Relaxed structures from a DFT study of CCCC adsorbed on Mo(321)

They can include metastable forms and reference structures, such as a clean host or a free molecule. Learned potentials proposed many of the starting structures, and made any amorphous part.

A slab (C4Mo66), relaxed in rev-vdW-DF2 with the first 30 atoms held:
70
Lattice="9.9571 0 0 -1.9914 11.1768 0 0 0 22.5" pbc="T T F"
Mo 0 0 6
Mo 7.966 1.863 6
Mo 5.974 3.726 6
Mo 3.983 5.588 6
Mo 1.991 7.451 6
Mo 0 9.314 6
Mo 2.987 0.532 6.841
Mo 0.996 2.395 6.841
Mo 8.961 4.258 6.841
Mo 6.97 6.121 6.841
Mo 4.978 7.983 6.841
Mo 2.987 9.846 6.841
Mo 5.974 1.065 7.683
Mo 3.983 2.927 7.683
Mo 1.991 4.79 7.683
Mo 0 6.653 7.683
Mo 7.966 8.516 7.683
Mo 5.974 10.379 7.683
Mo 8.961 1.597 8.525
Mo 6.97 3.46 8.525
Mo 4.978 5.322 8.525
Mo 2.987 7.185 8.525
Mo 0.996 9.048 8.525
Mo -0.996 10.911 8.525
Mo 3.983 0.266 9.366
Mo 1.991 2.129 9.366
Mo 0 3.992 9.366
Mo 7.966 5.854 9.366
Mo 5.974 7.717 9.366
Mo 3.983 9.58 9.366
Mo 6.984 0.784 10.222
Mo 5.001 2.661 10.223
Mo 3.007 4.52 10.209
Mo 1.012 6.375 10.21
Mo -0.977 8.241 10.216
Mo 6.975 10.111 10.176
Mo 0.026 1.314 11.063
Mo 7.998 3.155 11.102
Mo 6.023 5.031 11.082
Mo 4.023 6.89 11.069
Mo 2.031 8.77 11.071
Mo 0.053 10.626 11.059
Mo 5.031 -0.001 11.894
Mo 3.052 1.836 11.885
Mo 1.029 3.705 11.925
Mo -0.97 5.546 11.933
Mo 6.995 7.436 11.919
Mo 5.017 9.295 11.898
Mo 8.021 9.838 12.658
Mo 7.953 0.52 12.815
Mo 5.987 2.423 12.79
Mo 3.997 4.25 12.774
Mo 2.028 6.098 12.774
Mo 0.083 7.9 12.772
Mo 0.995 1.161 13.496
Mo 6.929 4.798 13.524
Mo 4.958 6.677 13.503
Mo 2.971 8.526 13.489
Mo 0.905 10.339 13.571
Mo 8.913 2.961 13.662
Mo 3.917 1.569 14.211
Mo 2.016 3.475 14.235
Mo 7.996 7.317 14.243
Mo 3.834 10.857 14.236
Mo -0.039 5.297 14.254
Mo 5.844 9.081 14.292
C -0.702 9.191 14.399
C 7.41 10.902 14.547
C 9.124 1.095 14.615
C 7.934 9.565 14.854

A slab (C4Mo66), relaxed in rev-vdW-DF2 with the first 30 atoms held:
70
Lattice="9.9571 0 0 -1.9914 11.1768 0 0 0 22.5" pbc="T T F"
Mo 0 0 6
Mo 7.966 1.863 6
Mo 5.974 3.726 6
Mo 3.983 5.588 6
Mo 1.991 7.451 6
Mo 0 9.314 6
Mo 2.987 0.532 6.841
Mo 0.996 2.395 6.841
Mo 8.961 4.258 6.841
Mo 6.97 6.121 6.841
Mo 4.978 7.983 6.841
Mo 2.987 9.846 6.841
Mo 5.974 1.065 7.683
Mo 3.983 2.927 7.683
Mo 1.991 4.79 7.683
Mo 0 6.653 7.683
Mo 7.966 8.516 7.683
Mo 5.974 10.379 7.683
Mo 8.961 1.597 8.525
Mo 6.97 3.46 8.525
Mo 4.978 5.322 8.525
Mo 2.987 7.185 8.525
Mo 0.996 9.048 8.525
Mo -0.996 10.911 8.525
Mo 3.983 0.266 9.366
Mo 1.991 2.129 9.366
Mo 0 3.992 9.366
Mo 7.966 5.854 9.366
Mo 5.974 7.717 9.366
Mo 3.983 9.58 9.366
Mo 6.983 0.793 10.201
Mo 4.992 2.65 10.216
Mo 3.003 4.52 10.218
Mo 1.013 6.368 10.23
Mo -0.973 8.24 10.209
Mo 6.986 10.118 10.228
Mo 7.986 3.182 11.025
Mo 0.034 1.314 11.082
Mo 6.007 5.039 11.064
Mo 4.018 6.894 11.075
Mo 2.037 8.739 11.072
Mo 0.049 10.623 11.059
Mo 3.043 1.854 11.88
Mo 1.023 3.69 11.932
Mo -0.981 5.579 11.914
Mo 6.998 7.437 11.915
Mo 5.021 9.299 11.905
Mo 3.036 11.149 11.905
Mo 5.988 2.394 12.749
Mo 7.962 0.551 12.756
Mo 4.041 4.275 12.782
Mo 1.997 6.069 12.817
Mo 0.051 7.963 12.77
Mo 8.046 9.793 12.765
Mo 0.992 0.971 13.545
Mo 8.863 3.026 13.528
Mo 6.953 4.818 13.472
Mo 4.916 6.658 13.493
Mo 2.992 8.5 13.508
Mo 1.012 10.382 13.467
Mo 3.958 1.581 14.207
Mo 1.972 3.373 14.241
Mo 7.936 7.179 14.248
Mo 6.025 9.143 14.248
Mo 3.902 10.887 14.238
Mo -0.072 5.428 14.36
C 7.093 10.97 14.527
C 9.213 1.131 14.886
C -0.008 2.219 15.313
C 0.09 3.591 15.321
